Relaxed point defects in Nb12WO33 (C2)

Each is one defect in a periodic cell, named by the atoms that it adds and removes. Nearby atoms may have rearranged, and its site needn't be the most stable one. Unless it was free, the lattice is the bulk crystal's, which may come from another functional.

O in place of one Nb atom (Nb35O100W3, charge -1), loosely relaxed in r2SCAN:
138
Lattice="0 11.466 0 -11.2161 5.733 -0.0148 1.3762 5.733 14.8926" pbc="T T T"
W -0.072 0.954 0.018
O -3.475 1.888 0.144
O -3.457 5.728 0.113
O -3.432 9.519 0.109
O -9.759 9.499 0.246
O -9.739 5.787 0.337
O -9.74 13.373 0.266
Nb -3.281 7.606 0.622
Nb -3.465 3.786 0.666
Nb -3.445 11.422 0.673
O -5.255 3.854 1.202
O -5.132 7.657 1.241
O -5.26 11.4 1.181
O -0.452 1.987 1.334
O -0.291 5.756 1.413
O -0.284 9.576 1.419
O -7.193 13.366 1.526
O -7.239 5.751 1.571
O -7.267 9.517 1.561
Nb -6.838 7.637 1.963
Nb -7.04 11.438 2.06
Nb -7.057 15.297 2.069
O -2.64 3.882 2.29
O -2.573 7.638 2.282
O -2.668 11.411 2.317
O -9.181 7.654 2.4
O -8.956 11.454 2.541
O -8.962 15.291 2.54
O 0.029 7.666 3.391
Nb -10.618 11.49 3.403
Nb -10.625 15.324 3.416
O 0.003 3.942 3.484
O -9.857 7.677 3.499
O -0.005 11.397 3.457
O -6.501 7.634 3.732
O -6.411 11.478 3.742
O -6.43 15.249 3.751
O -1.556 5.814 4.022
O -1.545 9.511 4.013
O -1.847 13.394 4.079
Nb -1.887 3.819 4.191
Nb -1.882 11.508 4.221
Nb -2.058 7.665 4.308
O -9.169 7.667 4.567
O -3.73 4.045 4.791
O -3.848 7.661 4.779
O -3.713 11.216 4.824
O -9.997 11.572 5.167
O -10 15.244 5.172
O -5.506 13.34 5.432
O -5.82 5.707 5.49
O -5.846 9.518 5.499
Nb -5.448 11.345 5.584
Nb -5.433 15.201 5.578
Nb -5.655 7.547 5.65
O -1.263 3.856 6.028
O -1.236 11.474 6.03
O -1.267 7.667 6.063
O -7.438 11.568 6.334
O -7.429 15.2 6.344
O -7.506 7.634 6.451
Nb -9.126 11.494 6.935
Nb -9.119 15.299 6.946
O -9.707 9.548 7.002
O -9.708 17.245 7.013
O -9.676 13.4 7.198
Nb -9.157 19.129 7.249
O -4.857 7.607 7.409
O -4.897 11.418 7.434
O -4.865 15.281 7.421
O -0.098 13.397 7.662
Nb -0.652 3.857 7.827
O -0.112 5.747 7.76
O -0.113 9.581 7.764
Nb -0.617 7.662 7.879
Nb -0.646 11.467 7.856
O -2.306 7.644 8.633
O -2.325 11.461 8.597
O -2.313 15.298 8.61
O -8.639 11.396 8.857
O -8.649 15.414 8.861
O -8.68 19.136 8.989
Nb -4.211 7.542 9.19
Nb -4.247 11.362 9.206
Nb -4.237 15.187 9.202
O -4.206 9.513 9.438
O -4.182 13.341 9.417
O -4.2 17.167 9.442
O 0.198 7.672 9.725
O 0.221 11.566 9.695
O 0.231 15.245 9.686
O -6.09 7.651 10.031
O -6.085 11.491 10.043
O -6.088 15.29 10.015
Nb -7.845 11.493 10.556
Nb -7.838 15.332 10.56
O -8.317 13.41 10.821
Nb -7.747 19.138 10.785
O -8.283 9.569 10.895
O -8.28 17.243 10.905
O -3.5 7.623 11.181
O -3.489 11.442 11.166
O -3.475 15.265 11.163
O -9.934 11.492 11.442
Nb 0.75 7.693 11.489
Nb 0.699 11.52 11.482
O -9.937 15.335 11.451
Nb 0.724 15.322 11.453
O -9.914 19.143 11.554
O -0.919 7.655 12.302
O -0.947 11.469 12.284
O -0.919 15.304 12.29
O -7.278 11.493 12.579
O -7.239 15.273 12.56
O -7.21 19.135 12.646
Nb -2.821 7.624 12.841
Nb -2.931 11.451 12.872
Nb -2.873 15.268 12.854
O -2.693 9.54 13.37
O -9.62 13.414 13.425
O -2.657 13.363 13.352
O -9.574 17.192 13.444
O -2.677 17.184 13.36
O -9.533 21.103 13.438
O -4.69 11.483 13.71
O -4.654 15.271 13.707
O -4.627 19.099 13.727
Nb -6.532 11.444 14.234
Nb -6.47 15.257 14.209
Nb -6.367 19.08 14.316
O -0.178 9.581 14.574
O -0.077 13.361 14.555
O -0.161 17.152 14.624
O -6.409 13.367 14.8
O -6.436 17.172 14.775
O -6.436 21.019 14.784
W 1.342 10.454 14.89
W -9.817 20.074 14.853

O in place of one Nb atom (Nb35O100W3, charge -3), loosely relaxed in r2SCAN:
138
Lattice="0 11.466 0 -11.2161 5.733 -0.0148 1.3762 5.733 14.8926" pbc="T T T"
W -0.049 0.954 0.037
W -0.025 4.745 0.008
O -3.432 1.897 0.114
O -3.502 5.731 0.118
O -3.479 9.535 0.111
O -9.769 13.351 0.195
O -9.729 5.766 0.331
O -9.756 9.521 0.263
Nb -3.469 3.802 0.659
Nb -3.496 7.624 0.686
Nb -3.45 11.434 0.67
O -5.261 11.479 1.146
O -5.257 3.772 1.163
O -5.242 7.66 1.309
O -0.391 1.997 1.356
O -0.285 5.803 1.406
O -0.296 9.541 1.434
O -7.163 5.705 1.516
O -7.208 9.543 1.523
O -7.236 13.359 1.486
Nb -7.049 11.446 2.025
Nb -7.063 15.263 2.03
Nb -7.111 7.615 2.103
O -2.681 3.911 2.299
O -2.61 7.657 2.285
O -2.704 11.399 2.33
O -8.955 11.461 2.549
O -8.959 15.297 2.536
O -8.97 7.596 2.709
O -0.082 3.979 3.388
O 0.055 7.675 3.422
O -0.059 11.394 3.396
Nb -10.625 11.497 3.407
Nb -10.625 15.342 3.412
O -6.381 11.485 3.709
O -6.402 15.225 3.715
O -6.489 7.621 3.795
O -9.871 7.766 3.764
O -1.53 9.509 4.042
O -1.559 5.839 4.056
O -1.993 13.4 4.089
Nb -1.87 3.826 4.189
Nb -1.86 11.518 4.212
Nb -2.084 7.677 4.272
O -3.863 7.679 4.746
O -3.721 4.131 4.812
O -3.694 11.122 4.845
O -9.222 7.619 5.006
O -10.007 11.501 5.168
O -9.993 15.308 5.167
O -5.423 13.338 5.424
O -5.854 5.712 5.512
O -5.894 9.508 5.518
Nb -5.435 11.332 5.542
Nb -5.423 15.212 5.537
Nb -5.618 7.549 5.694
O -1.199 3.825 6.001
O -1.183 11.508 6.008
O -1.331 7.673 6.088
O -7.436 11.594 6.301
O -7.425 15.165 6.313
O -7.286 7.621 6.792
Nb -9.11 11.495 6.942
Nb -9.104 15.286 6.95
Nb -9.111 19.119 6.966
O -9.663 9.573 7.087
O -9.707 13.394 7.135
O -9.659 17.202 7.123
O -4.611 7.612 7.348
O -4.912 11.407 7.422
O -4.894 15.298 7.413
O -0.056 13.39 7.635
Nb -0.611 3.835 7.826
O -0.114 5.737 7.752
O -0.112 9.58 7.756
Nb -0.607 11.474 7.849
Nb -0.625 7.655 7.856
O -2.316 11.482 8.548
O -2.307 15.267 8.556
O -2.246 7.647 8.737
O -8.609 11.475 8.856
O -8.611 15.306 8.863
O -8.787 19.145 8.92
Nb -4.195 7.565 9.192
Nb -4.229 11.386 9.176
Nb -4.226 15.212 9.17
O -4.191 9.527 9.436
O -4.201 13.351 9.397
O -4.182 17.172 9.438
O 0.268 7.667 9.706
O 0.178 11.552 9.72
O 0.195 15.252 9.704
O -6.128 7.649 9.853
O -6.065 15.302 10.041
O -6.065 11.478 10.055
Nb -7.835 19.133 10.539
Nb -7.824 11.492 10.573
Nb -7.819 15.319 10.576
O -8.294 9.578 10.875
O -8.297 13.401 10.869
O -8.295 17.223 10.867
O -3.433 11.467 11.139
O -3.431 15.253 11.137
O -3.544 7.63 11.193
O -9.935 11.486 11.446
Nb 0.74 7.687 11.48
Nb 0.712 11.513 11.49
O -9.937 15.33 11.455
Nb 0.732 15.323 11.465
O -9.913 19.137 11.536
O -0.943 7.656 12.258
O -0.927 11.482 12.319
O -0.911 15.291 12.305
O -7.172 19.112 12.513
O -7.28 11.49 12.585
O -7.252 15.264 12.578
Nb -2.864 15.273 12.841
Nb -2.861 7.631 12.856
Nb -2.913 11.46 12.859
O -2.682 9.55 13.35
O -2.666 17.185 13.343
O -9.63 13.405 13.434
O -2.684 13.37 13.37
O -9.569 17.19 13.437
O -9.585 21.09 13.44
O -4.693 11.475 13.658
O -4.661 15.275 13.659
O -4.636 19.099 13.728
Nb -6.513 11.439 14.237
Nb -6.454 15.244 14.221
Nb -6.445 19.072 14.191
O -0.162 9.592 14.595
O -0.145 13.371 14.589
O -6.45 17.172 14.737
O -0.146 17.154 14.665
O -6.457 21.002 14.737
O -6.434 13.36 14.808
W 1.338 14.313 14.865

O in place of one Nb atom (Nb35O100W3, charge -5), loosely relaxed in r2SCAN:
138
Lattice="0 11.466 0 -11.2161 5.733 -0.0148 1.3762 5.733 14.8926" pbc="T T T"
W -0.008 0.951 0.036
O -3.427 5.703 0.101
O -3.41 9.54 0.092
O -3.389 1.889 0.156
O -9.727 9.518 0.248
O -9.73 13.34 0.222
O -9.701 5.742 0.324
Nb -3.393 3.795 0.699
Nb -3.496 7.615 0.661
Nb -3.378 11.427 0.698
O -5.221 7.634 1.126
O -5.186 3.778 1.215
O -5.194 11.454 1.188
O -0.383 1.989 1.35
O -0.254 5.777 1.404
O -0.267 9.548 1.421
O -7.158 5.675 1.479
O -7.199 9.57 1.476
O -7.168 13.356 1.482
Nb -7.009 11.448 2.022
Nb -7.025 15.269 2.031
Nb -7.272 7.624 2.067
O -2.55 3.923 2.304
O -2.652 7.654 2.315
O -2.583 11.35 2.325
O -8.923 11.488 2.543
O -8.93 15.245 2.542
O -8.882 7.588 2.703
O 0.005 11.403 3.344
O 0.03 3.925 3.372
O 0.093 7.663 3.371
Nb -10.597 11.479 3.413
Nb -10.608 15.328 3.413
O -6.239 7.654 3.663
O -6.358 11.437 3.717
O -6.372 15.292 3.723
O -1.494 5.788 4.026
O -1.489 9.523 4.04
O -2.602 13.381 3.988
Nb -1.702 3.628 4.199
Nb -2.027 7.651 4.221
Nb -1.716 11.673 4.216
O -3.628 4.158 4.811
O -3.627 11.121 4.826
O -3.738 7.643 4.925
O -0.53 13.391 4.876
O -10.37 7.661 5.192
O -9.969 11.505 5.169
O -9.969 15.306 5.166
O -5.404 13.369 5.394
Nb -5.659 7.62 5.505
Nb -5.314 11.413 5.508
Nb -5.304 15.29 5.498
O -5.789 5.724 5.598
O -5.79 9.549 5.622
O -1.141 7.656 6.023
O -1.272 4.027 6.067
O -7.64 7.643 6.091
O -1.274 11.295 6.078
O -7.398 11.574 6.318
O -7.395 15.19 6.327
Nb -9.298 19.121 6.828
Nb -9.068 11.495 6.945
Nb -9.068 15.283 6.946
O -9.68 9.596 7.126
O -9.65 13.393 7.147
O -9.684 17.188 7.134
O -4.991 7.633 7.424
O -4.836 11.509 7.419
O -4.827 15.245 7.41
O -0.186 13.392 7.715
Nb -0.628 3.878 7.842
O -0.067 5.765 7.825
Nb -0.623 7.658 7.814
O -0.069 9.553 7.824
Nb -0.624 11.44 7.857
O -2.337 7.657 8.535
O -2.293 11.457 8.64
O -2.291 15.322 8.635
O -8.647 19.128 8.764
O -8.572 11.491 8.866
O -8.584 15.304 8.87
Nb -4.245 7.619 9.111
Nb -4.218 11.442 9.184
Nb -4.219 15.264 9.179
O -4.215 9.55 9.41
O -4.208 17.195 9.415
O -4.173 13.375 9.46
O 0.182 7.667 9.749
O 0.216 11.515 9.728
O 0.224 15.274 9.716
O -6.091 7.656 10
O -6.048 11.49 10.07
O -6.053 15.3 10.05
Nb -7.854 19.129 10.464
Nb -7.808 11.492 10.581
Nb -7.809 15.315 10.581
O -8.283 9.572 10.838
O -8.285 17.224 10.842
O -8.285 13.4 10.873
O -3.428 7.637 11.142
O -3.417 11.43 11.16
O -3.408 15.302 11.154
Nb 0.75 7.682 11.486
O -9.905 11.487 11.46
Nb 0.742 11.502 11.488
O -9.906 15.321 11.474
Nb 0.763 15.324 11.467
O -9.896 19.133 11.485
O -0.891 7.647 12.332
O -0.895 11.462 12.317
O -0.877 15.293 12.308
O -7.209 19.11 12.512
O -7.251 11.464 12.584
O -7.222 15.287 12.573
Nb -2.842 7.626 12.834
Nb -2.871 11.437 12.872
Nb -2.824 15.282 12.852
O -2.635 13.361 13.337
O -2.655 9.531 13.362
O -9.563 13.395 13.437
O -9.523 17.204 13.43
O -2.64 17.189 13.351
O -9.529 21.067 13.424
O -4.66 11.464 13.658
O -4.627 15.267 13.653
O -4.63 19.09 13.664
Nb -6.475 11.424 14.239
Nb -6.416 15.255 14.217
Nb -6.442 19.071 14.156
O -0.112 9.574 14.564
O -0.079 13.354 14.579
O -0.098 17.152 14.623
O -6.418 17.181 14.716
O -6.425 20.986 14.721
O -6.42 13.358 14.766
W -9.832 20.042 14.85
W -9.829 16.209 14.872

O in place of one Nb atom (Nb35O100W3, charge +2, atomic moments summing to 2.6 μB), loosely relaxed in r2SCAN:
138
Lattice="0 11.466 0 -11.2161 5.733 -0.0148 1.3762 5.733 14.8926" pbc="T T T"
W -11.211 10.486 -0.015
O -3.442 1.858 0.053
O -3.45 9.535 0.06
O -9.721 5.688 0.213
O -3.385 5.695 0.196
O -9.748 13.348 0.231
O -9.741 9.513 0.254
Nb -3.413 3.774 0.634
Nb -3.413 7.586 0.635
Nb -3.366 11.411 0.631
O -5.2 3.757 1.21
O -5.197 7.644 1.224
O -5.213 11.441 1.176
O -0.228 1.907 1.436
O -0.244 5.747 1.454
O -7.199 9.527 1.509
O -0.254 9.572 1.451
O -7.215 13.366 1.471
O -7.129 5.709 1.624
Nb -7.004 11.453 1.851
Nb -6.952 7.639 2.099
Nb -6.96 15.256 2.077
O -2.597 3.771 2.291
O -2.592 7.659 2.29
O -2.627 11.437 2.28
O -8.895 7.619 2.601
O -8.896 11.444 2.6
O -8.902 15.268 2.579
O 0.092 3.836 3.409
O 0.096 7.642 3.421
Nb -10.556 7.668 3.406
Nb -10.55 11.483 3.407
O 0.105 11.473 3.416
Nb -10.554 15.298 3.406
O -6.378 11.594 3.67
O -6.334 7.869 3.802
O -6.337 15.087 3.785
O -1.547 5.735 4.001
O -1.509 9.542 4.01
O -1.522 13.384 4.005
Nb -2.037 3.823 4.226
Nb -2.042 7.652 4.22
Nb -1.97 11.466 4.303
O -3.779 7.713 4.831
O -3.748 11.438 4.844
O -3.771 15.273 4.842
O -10.015 7.69 5.176
O -9.984 11.464 5.187
O -9.997 15.245 5.17
Nb -5.65 11.598 5.379
O -5.689 5.788 5.487
Nb -5.567 7.842 5.74
Nb -5.589 15.434 5.683
O -5.417 13.324 5.928
O -1.224 3.849 6.001
O -1.252 7.598 6.018
O -5.441 9.709 5.995
O -1.166 11.454 5.969
O -7.469 7.787 6.304
O -7.453 11.479 6.295
O -7.463 15.177 6.297
Nb -9.152 11.474 6.994
Nb -9.166 15.305 7.001
Nb -9.178 19.122 7.003
O -9.554 17.208 7.085
O -9.722 9.595 7.193
O -9.723 13.357 7.187
O -4.884 7.425 7.499
O -4.907 15.518 7.53
O -0.085 9.566 7.712
O -0.089 13.398 7.725
Nb -0.656 3.826 7.814
O -0.152 5.746 7.785
Nb -0.635 7.702 7.804
Nb -0.757 11.504 7.924
O -2.399 11.57 8.462
O -2.362 7.978 8.579
O -5.683 12.895 8.596
O -2.377 15.143 8.575
O -8.342 11.452 8.843
O -4.469 9.848 8.94
O -8.562 15.262 8.854
O -8.598 19.12 8.86
O -5.662 10.413 9.005
O -4.553 13.086 9.022
Nb -4.159 7.763 9.238
Nb -4.16 15.531 9.266
O -3.983 17.324 9.608
O 0.161 7.621 9.706
O 0.201 11.435 9.698
O 0.136 15.3 9.713
O -6.023 7.791 10.017
O -5.988 15.266 10.062
O -5.997 10.683 10.313
Nb -7.77 15.294 10.58
Nb -7.786 19.115 10.578
Nb -7.957 11.439 10.675
O -8.249 13.365 10.831
O -8.223 17.199 10.836
O -8.386 9.513 10.884
O -3.476 7.989 11.122
O -3.534 11.54 11.137
O -3.483 14.952 11.091
Nb 0.719 7.683 11.447
O -9.867 11.458 11.411
O -9.875 15.28 11.434
Nb 0.731 11.455 11.46
Nb 0.696 15.237 11.451
O -9.937 19.082 11.452
O -0.918 7.609 12.276
O -0.899 11.409 12.286
O -0.941 15.284 12.299
O -7.066 11.487 12.494
O -7.247 15.232 12.566
O -7.249 19.119 12.553
Nb -2.867 11.451 12.731
Nb -2.862 7.657 12.832
Nb -2.879 15.223 12.815
O -2.706 17.169 13.219
O -2.647 9.528 13.377
O -2.639 13.349 13.377
O -9.553 13.359 13.396
O -9.558 17.189 13.418
O -9.587 21.051 13.413
O -4.658 19.057 13.64
O -4.661 15.274 13.65
O -4.589 11.44 13.774
Nb -6.368 11.432 14.212
Nb -6.451 15.203 14.205
Nb -6.446 19.111 14.193
O -0.08 9.503 14.623
O -0.091 13.356 14.614
O -0.09 17.164 14.603
O -6.4 13.334 14.804
O -6.421 17.168 14.771
O -6.4 21.006 14.774
W -9.818 12.387 14.859
W -9.839 20.06 14.867

O in place of one Nb atom (Nb35O100W3, charge +4, atomic moments summing to 0.9 μB), loosely relaxed in r2SCAN:
138
Lattice="0 11.466 0 -11.2161 5.733 -0.0148 1.3762 5.733 14.8926" pbc="T T T"
W -0.02 4.757 0.017
W -0.018 8.612 0.001
O -3.479 9.536 0.048
O -3.477 1.857 0.054
O -9.735 5.687 0.194
O -3.391 5.7 0.189
O -9.761 9.519 0.244
O -9.772 13.348 0.223
Nb -3.44 7.588 0.642
Nb -3.433 3.789 0.665
Nb -3.386 11.398 0.658
O -5.222 3.766 1.236
O -5.219 7.645 1.218
O -5.244 11.445 1.169
O -0.242 1.9 1.447
O -0.259 5.747 1.475
O -7.224 9.51 1.504
O -0.261 9.58 1.474
O -7.244 13.357 1.488
O -7.137 5.679 1.682
Nb -7.038 11.418 1.823
Nb -6.969 7.604 2.115
Nb -6.968 15.207 2.122
O -2.643 3.786 2.332
O -2.622 7.674 2.303
O -2.685 11.411 2.323
O -8.924 7.625 2.596
O -8.919 11.446 2.619
O -8.913 15.286 2.627
O 0.053 3.844 3.436
O 0.06 7.649 3.449
Nb -10.576 7.68 3.403
Nb -10.57 11.489 3.426
Nb -10.576 15.308 3.427
O 0.06 11.481 3.466
O -6.383 11.555 3.67
O -6.358 7.857 3.805
O -6.318 14.909 3.832
O -1.601 5.735 4.028
O -1.532 13.394 4.011
O -1.563 9.566 4.065
Nb -2.065 7.663 4.222
Nb -2.06 3.823 4.27
Nb -1.998 11.501 4.345
O -3.804 7.696 4.861
O -3.806 11.697 4.898
O -3.809 15.118 4.925
O -10.023 7.699 5.183
O -9.985 11.454 5.209
O -10.005 15.242 5.19
O -5.762 5.777 5.393
Nb -5.69 11.469 5.364
Nb -5.607 15.459 5.692
Nb -5.576 7.735 5.774
O -5.503 9.709 5.853
O -1.235 3.86 6.021
O -1.261 7.593 6.027
O -1.254 11.48 6.033
O -7.468 7.781 6.335
O -7.453 11.648 6.262
O -7.429 15.054 6.31
O -5.369 13.202 6.548
Nb -9.158 11.491 7.007
Nb -9.159 15.288 7.002
Nb -9.205 19.12 6.988
O -9.545 17.194 7.069
O -9.7 9.596 7.209
O -9.728 13.352 7.211
O -4.151 12.914 7.333
O -4.887 7.534 7.51
O -4.897 15.664 7.499
O -0.058 9.544 7.71
O -0.125 13.383 7.737
Nb -0.646 3.809 7.842
O -0.115 5.745 7.798
Nb -0.66 7.669 7.807
Nb -0.722 11.429 7.973
O -2.39 7.918 8.584
O -2.323 11.273 8.631
O -4.315 13.225 8.557
O -2.376 15.232 8.588
O -4.454 9.984 8.703
O -8.256 11.451 8.836
O -8.573 15.281 8.856
O -8.625 19.11 8.868
O -5.456 10.724 8.997
Nb -4.197 15.471 9.268
Nb -4.137 7.69 9.376
O 0.143 7.641 9.714
O 0.315 11.473 9.679
O 0.156 15.293 9.721
O -4.064 17.298 9.68
O -6.033 7.896 9.964
O -6.002 15.146 10.018
O -5.877 10.632 10.239
Nb -7.781 15.303 10.581
Nb -7.8 19.132 10.556
Nb -8 11.468 10.692
O -8.293 13.38 10.843
O -8.172 17.207 10.846
O -8.354 9.543 10.884
O -3.503 8.093 11.148
O -3.505 14.914 11.076
O -3.705 11.443 11.179
O -9.878 11.473 11.393
O -9.89 15.307 11.439
Nb 0.69 7.717 11.451
Nb 0.717 11.478 11.481
Nb 0.688 15.242 11.472
O -9.91 19.098 11.467
O -0.972 11.448 12.184
O -0.955 7.626 12.269
O -0.96 15.282 12.283
O -6.994 11.467 12.446
O -7.234 19.138 12.542
O -7.252 15.21 12.558
Nb -2.918 11.425 12.742
Nb -2.904 15.203 12.813
Nb -2.874 7.644 12.899
O -2.728 17.168 13.192
O -2.651 9.539 13.404
O -2.668 13.336 13.365
O -9.59 13.355 13.399
O -9.614 17.196 13.425
O -9.608 21.07 13.42
O -4.678 15.277 13.645
O -4.671 19.065 13.648
O -4.588 11.434 13.838
Nb -6.388 11.412 14.21
Nb -6.469 15.179 14.205
Nb -6.477 19.113 14.195
O -0.108 13.377 14.628
O -0.12 17.166 14.629
O -0.1 9.495 14.658
O -6.419 13.311 14.798
O -6.439 17.162 14.768
O -6.416 21.001 14.798
W -9.839 12.385 14.864

O in place of one Nb atom (Nb35O100W3, charge -2, atomic moments summing to 0.9 μB), loosely relaxed in r2SCAN:
138
Lattice="0 11.466 0 -11.2161 5.733 -0.0148 1.3762 5.733 14.8926" pbc="T T T"
W -0.055 0.958 0.032
O -3.46 1.895 0.125
O -3.477 5.728 0.11
O -3.459 9.531 0.106
O -9.757 9.515 0.244
O -9.764 13.36 0.221
O -9.735 5.765 0.325
Nb -3.472 3.798 0.66
Nb -3.415 7.616 0.656
Nb -3.452 11.429 0.667
O -5.256 3.811 1.188
O -5.22 7.65 1.22
O -5.262 11.45 1.164
O -0.408 1.997 1.348
O -0.296 5.763 1.412
O -0.294 9.562 1.421
O -7.197 5.729 1.539
O -7.224 9.535 1.533
O -7.218 13.365 1.498
Nb -6.988 7.632 2.041
Nb -7.051 11.445 2.04
Nb -7.068 15.285 2.049
O -2.651 3.889 2.288
O -2.626 7.648 2.292
O -2.686 11.41 2.318
O -8.957 11.457 2.537
O -8.964 15.291 2.533
O -9.039 7.62 2.594
O 0.041 7.666 3.393
O -0.04 11.393 3.431
Nb -10.625 11.486 3.399
Nb -10.633 15.331 3.404
O -0.028 3.947 3.458
O -6.427 7.629 3.74
O -6.402 11.495 3.723
O -6.423 15.234 3.732
O -9.717 7.667 3.799
O -1.558 5.825 4.024
O -1.543 9.502 4.018
O -1.936 13.392 4.098
Nb -1.869 3.819 4.178
Nb -1.872 11.506 4.204
Nb -2.074 7.665 4.292
O -3.728 4.107 4.785
O -8.888 7.647 4.849
O -3.848 7.664 4.785
O -3.711 11.146 4.817
O -10.004 11.551 5.163
O -10.004 15.265 5.163
O -5.45 13.342 5.438
O -5.866 5.717 5.5
O -5.893 9.51 5.497
Nb -5.42 15.215 5.545
Nb -5.44 11.335 5.553
Nb -5.636 7.552 5.693
O -1.255 3.855 6.018
O -1.233 11.473 6.02
O -1.292 7.667 6.079
O -7.437 11.586 6.314
O -7.429 15.174 6.323
O -7.344 7.639 6.743
Nb -9.119 11.493 6.928
Nb -9.112 15.295 6.932
O -9.693 9.549 7.012
O -9.692 17.242 7.023
O -9.68 13.399 7.173
Nb -9.126 19.127 7.191
O -4.673 7.608 7.367
O -4.899 11.396 7.419
O -4.875 15.314 7.409
O -0.099 13.395 7.64
Nb -0.644 3.85 7.821
O -0.105 5.742 7.753
O -0.106 9.582 7.755
Nb -0.638 11.469 7.843
Nb -0.609 7.66 7.865
O -2.323 11.46 8.584
O -2.314 15.298 8.595
O -2.257 7.646 8.709
O -8.635 11.411 8.848
O -8.643 15.394 8.851
O -8.804 19.134 8.997
Nb -4.183 7.554 9.194
Nb -4.245 11.372 9.188
Nb -4.24 15.202 9.18
O -4.223 9.519 9.446
O -4.201 13.347 9.388
O -4.21 17.173 9.455
O 0.246 7.669 9.716
O 0.203 11.557 9.697
O 0.215 15.247 9.686
O -6.132 7.647 9.904
O -6.086 11.495 10.037
O -6.089 15.29 10.014
Nb -7.843 11.493 10.557
Nb -7.839 15.326 10.556
Nb -7.772 19.135 10.7
O -8.312 13.407 10.829
O -8.29 9.569 10.879
O -8.291 17.237 10.887
O -3.467 15.254 11.149
O -3.537 7.633 11.196
O -3.476 11.461 11.152
O -9.936 11.488 11.44
Nb 0.744 7.689 11.487
Nb 0.697 11.518 11.479
O -9.939 15.333 11.452
Nb 0.72 15.322 11.453
O -9.926 19.14 11.552
O -0.938 7.656 12.276
O -0.948 11.469 12.287
O -0.925 15.308 12.286
O -7.279 11.485 12.571
O -7.246 15.275 12.557
O -7.185 19.128 12.579
Nb -2.877 15.271 12.844
Nb -2.841 7.63 12.853
Nb -2.931 11.459 12.863
O -2.695 9.547 13.361
O -9.622 13.407 13.428
O -2.671 13.368 13.352
O -9.587 17.194 13.439
O -2.678 17.187 13.351
O -9.574 21.093 13.432
O -4.696 11.481 13.686
O -4.662 15.275 13.682
O -4.636 19.1 13.734
Nb -6.532 11.447 14.23
Nb -6.469 15.249 14.206
Nb -6.402 19.079 14.269
O -0.174 9.575 14.577
O -0.125 13.368 14.583
O -0.155 17.165 14.649
O -6.442 13.366 14.793
O -6.446 17.173 14.754
O -6.447 21.014 14.761
W 1.34 10.461 14.889
W 1.357 14.326 14.862

O in place of one Nb atom (Nb35O100W3, charge -4, atomic moments summing to 0.9 μB), loosely relaxed in r2SCAN:
138
Lattice="0 11.466 0 -11.2161 5.733 -0.0148 1.3762 5.733 14.8926" pbc="T T T"
W -0.022 0.951 0.026
O -3.453 5.707 0.088
O -3.429 9.539 0.079
O -3.403 1.89 0.152
O -9.739 13.339 0.229
O -9.712 5.745 0.323
O -9.741 9.527 0.254
Nb -3.414 3.799 0.682
Nb -3.521 7.615 0.657
Nb -3.394 11.422 0.68
O -5.233 7.642 1.13
O -5.212 3.776 1.199
O -5.218 11.462 1.169
O -0.39 1.975 1.359
O -0.262 5.799 1.404
O -0.287 9.534 1.427
O -7.18 5.691 1.498
O -7.223 9.558 1.496
O -7.181 13.357 1.493
Nb -7 11.43 2.03
Nb -7.023 15.286 2.04
Nb -7.314 7.624 2.091
O -2.59 3.954 2.295
O -2.677 7.649 2.331
O -2.625 11.323 2.319
O -8.924 11.5 2.544
O -8.936 15.245 2.539
O -8.918 7.595 2.774
O 0.007 3.941 3.336
O -0.023 11.394 3.321
O 0.08 7.664 3.382
Nb -10.59 11.492 3.402
Nb -10.609 15.323 3.401
O -6.242 7.649 3.664
O -6.36 11.416 3.726
O -6.377 15.307 3.732
O -1.496 5.793 4.046
O -2.477 13.385 3.992
O -1.492 9.517 4.055
Nb -1.726 3.691 4.177
Nb -2.049 7.653 4.212
Nb -1.753 11.616 4.2
O -3.641 4.201 4.787
O -3.641 11.074 4.812
O -0.297 13.394 4.781
O -3.743 7.644 4.973
O -10.264 7.671 5.112
O -9.969 11.49 5.163
O -9.972 15.315 5.158
O -5.358 13.368 5.362
Nb -5.664 7.623 5.501
Nb -5.315 11.412 5.51
Nb -5.301 15.299 5.494
O -5.813 5.722 5.632
O -5.816 9.55 5.659
O -1.14 7.655 6.009
O -1.279 3.914 6.052
O -7.661 7.639 6.093
O -1.279 11.401 6.06
O -7.394 11.622 6.321
O -7.392 15.139 6.326
Nb -9.065 11.501 6.931
Nb -9.065 15.276 6.928
O -9.667 9.585 7.11
O -9.674 17.197 7.114
Nb -9.177 19.12 7.075
O -9.662 13.392 7.153
O -4.817 11.522 7.409
O -4.8 15.224 7.394
O -5.074 7.626 7.461
O -0.104 13.392 7.671
Nb -0.614 3.869 7.845
O -0.088 5.751 7.787
Nb -0.624 7.658 7.796
O -0.094 9.565 7.787
Nb -0.612 11.447 7.855
O -2.345 7.651 8.503
O -2.278 11.478 8.636
O -2.273 15.297 8.637
O -8.512 19.124 8.83
O -8.586 11.459 8.859
O -8.596 15.331 8.859
Nb -4.234 7.608 9.099
Nb -4.213 11.436 9.177
Nb -4.214 15.251 9.169
O -4.2 9.548 9.387
O -4.197 17.188 9.397
O -4.164 13.371 9.462
O 0.173 7.663 9.731
O 0.246 11.544 9.699
O 0.259 15.241 9.692
O -6.051 11.492 10.045
O -6.056 15.294 10.024
O -6.034 7.658 10.11
Nb -7.808 11.493 10.566
Nb -7.809 15.314 10.562
Nb -7.757 19.13 10.659
O -8.266 9.566 10.859
O -8.289 13.4 10.854
O -8.265 17.229 10.859
O -3.421 7.636 11.134
O -3.436 11.424 11.155
O -3.432 15.303 11.151
O -9.91 11.484 11.439
O -9.912 15.324 11.447
Nb 0.749 7.682 11.468
Nb 0.736 11.505 11.476
Nb 0.759 15.318 11.463
O -9.889 19.132 11.493
O -0.891 7.647 12.322
O -0.91 11.464 12.282
O -0.894 15.295 12.275
O -7.257 11.468 12.577
O -7.229 15.281 12.567
O -7.233 19.115 12.593
Nb -2.83 7.628 12.819
Nb -2.839 15.281 12.841
Nb -2.888 11.441 12.863
O -2.648 13.363 13.336
O -2.649 17.191 13.345
O -2.659 9.532 13.356
O -9.583 13.404 13.431
O -9.539 17.202 13.416
O -9.552 21.064 13.417
O -4.673 11.468 13.661
O -4.641 15.265 13.659
O -4.637 19.094 13.663
Nb -6.489 11.43 14.235
Nb -6.429 15.25 14.212
Nb -6.405 19.071 14.245
O -0.12 9.581 14.579
O -0.087 13.35 14.572
O -0.114 17.154 14.624
O -6.416 17.172 14.741
O -6.422 20.997 14.75
O -6.445 13.359 14.793
W 1.377 10.491 14.887
W 1.373 14.303 14.863
